Tetragonal Ni12Ag3Sn from first principles

This crystal was modelled from Ni12Zn3Sn (P4/mmm; itself a constructed crystal) by replacing Zn by Ag.

We optimised the atoms and lattice with plane-wave PBEsol in VASP, keeping the symmetry. We then ran r2SCAN (VASP) on the result. For comparison we relaxed it with the machine-learned potential MACE-MPA-0.

Computing times, on virtual CPUs of a shared Intel Xeon server
Method | k-points | One run
PBEsol (VASP) | 9×9×2 | 3.1 min on 12 CPUs
r2SCAN (VASP) | 9×9×2 | 10 min on 12 CPUs
MACE-MPA-0 | n/a | under 1 s on 1 CPU
One run is the wall time to compute the 16-atom cell from scratch, at fixed geometry with those k-points, plus any analysis of its bands, orbitals and charges, which differs between methods.

The density of states is a broadened average over interpolated bands, and can be 20% or more from the value at the Fermi level itself. Bulk Ni12Ag3Sn was computed with parallel spins. At its relaxed geometry under PBEsol, one antiparallel start ends about 20 meV per magnetic atom higher, and no other order was tried.

The crystal is tetragonal (P4/mmm). Its primitive cell in extended XYZ format, in Å:
16
Lattice="3.6481 0 0 0 3.6481 0 0 0 14.4718" pbc="T T T"
Ni 0 0 0
Ni 0 0 7.236
Ni 0 0 3.593
Ni 0 0 10.879
Ni 0 1.824 1.797
Ni 0 1.824 12.675
Ni 1.824 0 1.797
Ni 1.824 0 12.675
Ni 0 1.824 5.399
Ni 0 1.824 9.073
Ni 1.824 0 5.399
Ni 1.824 0 9.073
Ag 1.824 1.824 0
Ag 1.824 1.824 3.593
Ag 1.824 1.824 10.879
Sn 1.824 1.824 7.236

Property | PBEsol | MACE-MPA-0 | r2SCAN
Formation energy (eV/atom) | 0.115 | 0.141 | n/a
Spin moment per atom (μB) | 0.26 | n/a | 0.34
Volume per atom (Å³) | 12.04 | 12.71 | n/a
Bulk modulus (GPa) | n/a | 161 | n/a
Density of states within 0.4 eV of E_F (states/eV per atom) | 1.39 | n/a | 1.01

It has no band gap in PBEsol, and the states at the Fermi level are mainly Ni d.

At 0 K, MACE-MPA-0 finds no imaginary vibration in a supercell of 64 atoms. In PBEsol it is unstable against its elements.